Relaxed surfaces of Y8N12C3 (P21/m)

Miller indices refer to the conventional cell with roughly a = 6.1 Å, b = 10.5 Å, c = 10.7 Å, beta = 90.3°. A slab's termination, or an adsorbate's site, needn't be the most stable one. Unless it was free, the lattice is the bulk crystal's, which may come from another functional.

A (101) slab (12 C, 48 N and 32 Y atoms), relaxed in RPBE:
92
Lattice="10.6139 0 0 0 12.4342 0 0 0 24.7106" pbc="T T F"
N 7.96 2.717 7.635
N 0.568 2.986 7.802
N 4.739 2.986 7.802
C 7.96 3.943 7.849
Y 6.111 1.104 8.027
Y 9.81 1.104 8.027
N 7.96 5.167 8.078
C 0.747 4.069 8.302
C 4.56 4.069 8.302
Y 2.653 10.45 8.358
N 0.645 11.8 8.417
N 4.662 11.8 8.417
N 7.96 11.907 8.381
Y 6.198 10.162 8.503
Y 9.723 10.162 8.503
N 0.836 8.44 8.643
N 4.471 8.44 8.643
Y 2.653 6.962 8.73
N 0.915 5.216 8.838
N 4.392 5.216 8.838
Y 6.207 6.816 8.803
Y 9.714 6.816 8.803
N 7.96 8.4 8.781
N 6.219 1.326 10.354
N 9.702 1.326 10.354
N 2.653 10.535 10.566
Y 0.934 12.107 10.662
Y 4.373 12.107 10.662
Y 7.96 12.057 10.687
N 2.653 1.34 10.814
C 6.082 2.407 10.973
C 9.839 2.407 10.973
N 6.191 10.434 10.95
N 9.73 10.434 10.95
N 2.653 6.987 11.113
N 6.028 7.036 11.112
N 9.893 7.036 11.112
Y 7.96 8.533 11.081
Y 0.911 8.745 11.053
Y 4.396 8.745 11.053
C 2.653 2.508 11.16
Y 0.831 5.308 11.323
Y 4.476 5.308 11.323
N 5.933 3.44 11.595
N 9.988 3.44 11.595
N 2.653 3.692 11.554
N 0.626 12.37 13.116
N 4.681 12.37 13.116
N 7.96 12.118 13.157
Y 6.138 10.502 13.388
Y 9.783 10.502 13.388
C 7.96 0.868 13.551
Y 2.653 7.278 13.63
N 0.721 8.775 13.599
N 4.586 8.775 13.599
N 7.96 8.824 13.597
C 0.775 0.969 13.738
C 4.532 0.969 13.738
Y 6.218 7.065 13.657
Y 9.703 7.065 13.657
N 0.884 5.377 13.76
N 4.423 5.377 13.76
N 7.96 2.037 13.896
Y 6.241 3.703 14.049
Y 9.68 3.703 14.049
Y 2.653 3.753 14.024
N 7.96 5.275 14.145
N 0.912 2.05 14.356
N 4.395 2.05 14.356
N 2.653 7.41 15.93
Y 0.9 8.994 15.907
Y 4.407 8.994 15.907
N 6.222 10.594 15.873
N 9.699 10.594 15.873
Y 7.96 8.849 15.98
N 6.143 7.37 16.067
N 9.778 7.37 16.067
Y 0.891 5.648 16.208
Y 4.416 5.648 16.208
N 2.653 3.904 16.329
N 5.952 4.01 16.293
N 9.969 4.01 16.293
Y 7.96 5.361 16.352
C 6.054 11.741 16.409
C 9.867 11.741 16.409
N 2.653 10.643 16.632
Y 0.804 2.272 16.683
Y 4.503 2.272 16.683
N 5.875 0.39 16.909
N 10.046 0.39 16.909
C 2.653 11.868 16.862
N 2.653 0.659 17.075

A (101) slab with C added as an adsorbate (13 C, 48 N and 32 Y atoms), relaxed in RPBE with the first 60 atoms held:
93
Lattice="10.6139 0 0 0 12.4342 0 0 0 24.7106" pbc="T T F"
N 7.96 2.717 6.385
N 0.568 2.986 6.552
N 4.739 2.986 6.552
C 7.96 3.943 6.599
Y 6.111 1.104 6.777
Y 9.81 1.104 6.777
N 7.96 5.167 6.828
C 0.747 4.069 7.052
C 4.56 4.069 7.052
Y 2.653 10.45 7.108
N 7.96 11.907 7.131
N 0.645 11.8 7.167
N 4.662 11.8 7.167
Y 6.198 10.162 7.253
Y 9.723 10.162 7.253
N 0.836 8.44 7.393
N 4.471 8.44 7.393
Y 2.653 6.962 7.48
N 7.96 8.4 7.531
N 0.915 5.216 7.588
N 4.392 5.216 7.588
Y 6.207 6.816 7.553
Y 9.714 6.816 7.553
N 6.219 1.326 9.104
N 9.702 1.326 9.104
N 2.653 10.535 9.316
Y 0.934 12.107 9.412
Y 4.373 12.107 9.412
Y 7.96 12.057 9.437
N 2.653 1.34 9.564
C 6.082 2.407 9.723
C 9.839 2.407 9.723
N 6.191 10.434 9.7
N 9.73 10.434 9.7
Y 7.96 8.533 9.831
Y 0.911 8.745 9.803
Y 4.396 8.745 9.803
C 2.653 2.508 9.91
N 2.653 6.987 9.863
N 6.028 7.036 9.862
N 9.893 7.036 9.862
Y 0.831 5.308 10.073
Y 4.476 5.308 10.073
N 5.933 3.44 10.345
N 9.988 3.44 10.345
N 2.653 3.692 10.304
N 7.96 12.118 11.907
N 0.626 12.37 11.866
N 4.681 12.37 11.866
Y 6.138 10.502 12.138
Y 9.783 10.502 12.138
C 7.96 0.868 12.301
N 0.721 8.775 12.349
N 4.586 8.775 12.349
N 7.96 8.824 12.347
Y 6.218 7.065 12.407
Y 9.703 7.065 12.407
Y 2.653 7.278 12.38
C 0.775 0.969 12.488
C 4.532 0.969 12.488
N 0.895 5.37 12.519
N 4.417 5.374 12.511
N 7.956 2.032 12.665
Y 6.231 3.699 12.806
Y 9.676 3.703 12.797
Y 2.651 3.762 12.767
N 7.959 5.267 12.9
N 4.406 2.034 13.143
N 0.911 2.051 13.107
N 6.19 10.614 14.494
Y 4.4 8.996 14.625
N 9.754 10.612 14.58
N 2.68 7.412 14.678
Y 0.895 8.99 14.654
N 6.148 7.336 14.828
N 9.803 7.354 14.83
Y 7.933 8.878 14.813
N 5.941 4.009 15.046
N 9.981 3.999 15.045
Y 0.875 5.654 14.966
Y 4.431 5.686 14.957
N 2.677 3.883 15.11
Y 7.95 5.373 15.101
C 9.891 11.742 15.149
Y 0.78 2.257 15.43
N 2.674 10.624 15.375
Y 4.406 2.383 15.469
C 2.682 11.851 15.581
N 10.035 0.385 15.679
C 6.669 10.872 15.682
N 2.696 0.645 15.775
C 6.225 12.114 16.279
N 5.893 0.701 16.76

A (101) slab with C added as an adsorbate (13 C, 48 N and 32 Y atoms), relaxed in RPBE with the first 60 atoms held:
93
Lattice="10.6139 0 0 0 12.4342 0 0 0 24.7106" pbc="T T F"
N 7.96 2.717 6.385
N 0.568 2.986 6.552
N 4.739 2.986 6.552
C 7.96 3.943 6.599
Y 6.111 1.104 6.777
Y 9.81 1.104 6.777
N 7.96 5.167 6.828
C 0.747 4.069 7.052
C 4.56 4.069 7.052
Y 2.653 10.45 7.108
N 7.96 11.907 7.131
N 0.645 11.8 7.167
N 4.662 11.8 7.167
Y 6.198 10.162 7.253
Y 9.723 10.162 7.253
N 0.836 8.44 7.393
N 4.471 8.44 7.393
Y 2.653 6.962 7.48
N 7.96 8.4 7.531
N 0.915 5.216 7.588
N 4.392 5.216 7.588
Y 6.207 6.816 7.553
Y 9.714 6.816 7.553
N 6.219 1.326 9.104
N 9.702 1.326 9.104
N 2.653 10.535 9.316
Y 0.934 12.107 9.412
Y 4.373 12.107 9.412
Y 7.96 12.057 9.437
N 2.653 1.34 9.564
C 6.082 2.407 9.723
C 9.839 2.407 9.723
N 6.191 10.434 9.7
N 9.73 10.434 9.7
Y 7.96 8.533 9.831
Y 0.911 8.745 9.803
Y 4.396 8.745 9.803
C 2.653 2.508 9.91
N 2.653 6.987 9.863
N 6.028 7.036 9.862
N 9.893 7.036 9.862
Y 0.831 5.308 10.073
Y 4.476 5.308 10.073
N 5.933 3.44 10.345
N 9.988 3.44 10.345
N 2.653 3.692 10.304
N 7.96 12.118 11.907
N 0.626 12.37 11.866
N 4.681 12.37 11.866
Y 6.138 10.502 12.138
Y 9.783 10.502 12.138
C 7.96 0.868 12.301
N 0.721 8.775 12.349
N 4.586 8.775 12.349
N 7.96 8.824 12.347
Y 6.218 7.065 12.407
Y 9.703 7.065 12.407
Y 2.653 7.278 12.38
C 0.775 0.969 12.488
C 4.532 0.969 12.488
N 0.886 5.378 12.509
N 4.42 5.374 12.511
N 7.966 2.034 12.656
Y 6.243 3.702 12.796
Y 9.685 3.704 12.8
Y 2.657 3.76 12.767
N 7.961 5.268 12.895
N 0.908 2.045 13.12
N 4.394 2.051 13.104
Y 0.891 9.018 14.638
N 6.227 10.58 14.614
N 9.731 10.59 14.583
N 2.651 7.404 14.679
Y 7.967 8.838 14.745
Y 4.407 8.987 14.659
N 9.77 7.347 14.808
N 6.139 7.354 14.814
N 5.949 4.005 15.041
N 9.982 4.003 15.047
Y 4.419 5.649 14.96
Y 0.882 5.678 14.955
N 2.646 3.891 15.085
Y 7.961 5.36 15.102
C 6.055 11.734 15.132
Y 0.871 2.339 15.434
Y 4.518 2.268 15.432
N 2.662 10.635 15.37
C 9.66 11.494 15.517
N 5.877 0.392 15.61
C 2.65 11.86 15.595
N 2.631 0.651 15.806
N 10.051 0.322 15.877
C 9.33 12.043 16.819

A (101) slab with C added as an adsorbate (13 C, 48 N and 32 Y atoms, net moment 1.9 μB), relaxed in RPBE with the first 60 atoms held:
93
Lattice="10.6139 0 0 0 12.4342 0 0 0 24.7106" pbc="T T F"
N 7.96 2.717 6.385
N 0.568 2.986 6.552
N 4.739 2.986 6.552
C 7.96 3.943 6.599
Y 6.111 1.104 6.777
Y 9.81 1.104 6.777
N 7.96 5.167 6.828
C 0.747 4.069 7.052
C 4.56 4.069 7.052
Y 2.653 10.45 7.108
N 7.96 11.907 7.131
N 0.645 11.8 7.167
N 4.662 11.8 7.167
Y 6.198 10.162 7.253
Y 9.723 10.162 7.253
N 0.836 8.44 7.393
N 4.471 8.44 7.393
Y 2.653 6.962 7.48
N 7.96 8.4 7.531
N 0.915 5.216 7.588
N 4.392 5.216 7.588
Y 6.207 6.816 7.553
Y 9.714 6.816 7.553
N 6.219 1.326 9.104
N 9.702 1.326 9.104
N 2.653 10.535 9.316
Y 0.934 12.107 9.412
Y 4.373 12.107 9.412
Y 7.96 12.057 9.437
N 2.653 1.34 9.564
C 6.082 2.407 9.723
C 9.839 2.407 9.723
N 6.191 10.434 9.7
N 9.73 10.434 9.7
Y 7.96 8.533 9.831
Y 0.911 8.745 9.803
Y 4.396 8.745 9.803
C 2.653 2.508 9.91
N 2.653 6.987 9.863
N 6.028 7.036 9.862
N 9.893 7.036 9.862
Y 0.831 5.308 10.073
Y 4.476 5.308 10.073
N 5.933 3.44 10.345
N 9.988 3.44 10.345
N 2.653 3.692 10.304
N 7.96 12.118 11.907
N 0.626 12.37 11.866
N 4.681 12.37 11.866
Y 6.138 10.502 12.138
Y 9.783 10.502 12.138
C 7.96 0.868 12.301
N 0.721 8.775 12.349
N 4.586 8.775 12.349
N 7.96 8.824 12.347
Y 6.218 7.065 12.407
Y 9.703 7.065 12.407
Y 2.653 7.278 12.38
C 0.775 0.969 12.488
C 4.532 0.969 12.488
N 0.828 5.384 12.547
N 4.394 5.382 12.572
N 7.932 2.037 12.654
Y 6.202 3.746 12.831
Y 9.649 3.711 12.803
Y 2.6 3.759 12.753
N 0.917 2.047 13.109
N 4.377 2.046 13.112
N 7.915 5.321 13.065
Y 1.023 9.144 14.579
Y 4.286 9.129 14.592
N 9.717 10.682 14.629
N 2.729 7.468 14.719
N 6.251 10.563 14.694
Y 8.041 8.987 14.799
N 10.043 7.674 14.873
N 9.979 3.838 15.033
Y 0.781 5.644 15.009
Y 4.213 5.558 14.982
N 2.625 3.919 15.101
N 5.837 3.975 15.115
C 6.077 11.719 15.217
C 9.872 11.796 15.233
N 2.706 10.718 15.348
Y 0.815 2.248 15.44
Y 4.484 2.233 15.44
Y 7.965 4.889 15.427
N 5.891 0.374 15.695
C 9.279 6.873 15.69
C 2.691 11.924 15.66
N 10.043 0.405 15.811
N 2.674 0.687 15.956
N 8.053 7.121 16.157

A (101) slab with C added as an adsorbate (13 C, 48 N and 32 Y atoms), relaxed in RPBE with the first 60 atoms held:
93
Lattice="10.6139 0 0 0 12.4342 0 0 0 24.7106" pbc="T T F"
N 7.96 2.717 6.385
N 0.568 2.986 6.552
N 4.739 2.986 6.552
C 7.96 3.943 6.599
Y 6.111 1.104 6.777
Y 9.81 1.104 6.777
N 7.96 5.167 6.828
C 0.747 4.069 7.052
C 4.56 4.069 7.052
Y 2.653 10.45 7.108
N 7.96 11.907 7.131
N 0.645 11.8 7.167
N 4.662 11.8 7.167
Y 6.198 10.162 7.253
Y 9.723 10.162 7.253
N 0.836 8.44 7.393
N 4.471 8.44 7.393
Y 2.653 6.962 7.48
N 7.96 8.4 7.531
N 0.915 5.216 7.588
N 4.392 5.216 7.588
Y 6.207 6.816 7.553
Y 9.714 6.816 7.553
N 6.219 1.326 9.104
N 9.702 1.326 9.104
N 2.653 10.535 9.316
Y 0.934 12.107 9.412
Y 4.373 12.107 9.412
Y 7.96 12.057 9.437
N 2.653 1.34 9.564
C 6.082 2.407 9.723
C 9.839 2.407 9.723
N 6.191 10.434 9.7
N 9.73 10.434 9.7
Y 7.96 8.533 9.831
Y 0.911 8.745 9.803
Y 4.396 8.745 9.803
C 2.653 2.508 9.91
N 2.653 6.987 9.863
N 6.028 7.036 9.862
N 9.893 7.036 9.862
Y 0.831 5.308 10.073
Y 4.476 5.308 10.073
N 5.933 3.44 10.345
N 9.988 3.44 10.345
N 2.653 3.692 10.304
N 7.96 12.118 11.907
N 0.626 12.37 11.866
N 4.681 12.37 11.866
Y 6.138 10.502 12.138
Y 9.783 10.502 12.138
C 7.96 0.868 12.301
N 0.721 8.775 12.349
N 4.586 8.775 12.349
N 7.96 8.824 12.347
Y 6.218 7.065 12.407
Y 9.703 7.065 12.407
Y 2.653 7.278 12.38
C 0.775 0.969 12.488
C 4.532 0.969 12.488
N 0.887 5.375 12.51
N 4.433 5.378 12.509
N 7.966 2.038 12.643
Y 2.666 3.746 12.771
Y 6.256 3.71 12.804
Y 9.69 3.698 12.807
N 7.973 5.276 12.898
N 0.929 2.037 13.126
N 4.391 2.043 13.118
Y 0.83 8.923 14.65
N 6.25 10.605 14.577
N 9.683 10.591 14.618
N 2.654 7.437 14.689
Y 7.954 8.861 14.721
Y 4.462 8.96 14.706
N 6.125 7.404 14.821
N 9.744 7.352 14.818
N 2.664 3.961 15.049
Y 0.915 5.622 14.955
Y 4.414 5.644 14.955
N 9.976 4.019 15.056
N 5.981 4.052 15.054
Y 7.991 5.369 15.111
C 9.875 11.741 15.137
C 6.125 11.783 15.053
N 5.981 0.461 15.493
Y 0.822 2.277 15.468
Y 4.558 2.301 15.464
N 10.079 0.392 15.62
C 2.302 10.805 15.711
C 2.762 12.112 16.107
N 2.75 0.945 16.249
N 3.552 10.923 16.232

A (101) slab with C added as an adsorbate (13 C, 48 N and 32 Y atoms, net moment 2 μB), relaxed in RPBE with the first 60 atoms held:
93
Lattice="10.6139 0 0 0 12.4342 0 0 0 24.7106" pbc="T T F"
N 7.96 2.717 6.385
N 0.568 2.986 6.552
N 4.739 2.986 6.552
C 7.96 3.943 6.599
Y 6.111 1.104 6.777
Y 9.81 1.104 6.777
N 7.96 5.167 6.828
C 0.747 4.069 7.052
C 4.56 4.069 7.052
Y 2.653 10.45 7.108
N 7.96 11.907 7.131
N 0.645 11.8 7.167
N 4.662 11.8 7.167
Y 6.198 10.162 7.253
Y 9.723 10.162 7.253
N 0.836 8.44 7.393
N 4.471 8.44 7.393
Y 2.653 6.962 7.48
N 7.96 8.4 7.531
N 0.915 5.216 7.588
N 4.392 5.216 7.588
Y 6.207 6.816 7.553
Y 9.714 6.816 7.553
N 6.219 1.326 9.104
N 9.702 1.326 9.104
N 2.653 10.535 9.316
Y 0.934 12.107 9.412
Y 4.373 12.107 9.412
Y 7.96 12.057 9.437
N 2.653 1.34 9.564
C 6.082 2.407 9.723
C 9.839 2.407 9.723
N 6.191 10.434 9.7
N 9.73 10.434 9.7
Y 7.96 8.533 9.831
Y 0.911 8.745 9.803
Y 4.396 8.745 9.803
C 2.653 2.508 9.91
N 2.653 6.987 9.863
N 6.028 7.036 9.862
N 9.893 7.036 9.862
Y 0.831 5.308 10.073
Y 4.476 5.308 10.073
N 5.933 3.44 10.345
N 9.988 3.44 10.345
N 2.653 3.692 10.304
N 7.96 12.118 11.907
N 0.626 12.37 11.866
N 4.681 12.37 11.866
Y 6.138 10.502 12.138
Y 9.783 10.502 12.138
C 7.96 0.868 12.301
N 0.721 8.775 12.349
N 4.586 8.775 12.349
N 7.96 8.824 12.347
Y 6.218 7.065 12.407
Y 9.703 7.065 12.407
Y 2.653 7.278 12.38
C 0.775 0.969 12.488
C 4.532 0.969 12.488
N 0.895 5.384 12.514
N 4.445 5.355 12.53
N 7.957 2.039 12.643
Y 2.673 3.742 12.771
Y 6.244 3.718 12.755
Y 9.674 3.713 12.784
N 7.976 5.292 12.889
N 0.901 2.05 13.11
N 4.392 2.042 13.122
Y 4.407 9.007 14.645
N 6.215 10.593 14.62
N 9.695 10.579 14.631
N 2.664 7.385 14.721
Y 7.937 8.87 14.719
Y 0.884 8.975 14.66
N 9.746 7.338 14.834
N 6.124 7.389 14.8
Y 0.925 5.633 14.944
N 9.971 4.032 15.04
Y 4.368 5.712 14.988
N 2.646 3.89 15.077
N 6.13 3.889 15.066
Y 8.1 5.473 15.125
C 6.011 11.738 15.149
C 9.833 11.735 15.154
Y 0.727 2.271 15.431
N 2.608 10.632 15.38
Y 4.319 2.195 15.517
N 5.794 0.38 15.643
N 9.982 0.395 15.638
C 2.591 11.847 15.623
N 2.577 0.638 15.855
C 5.903 4.086 16.307
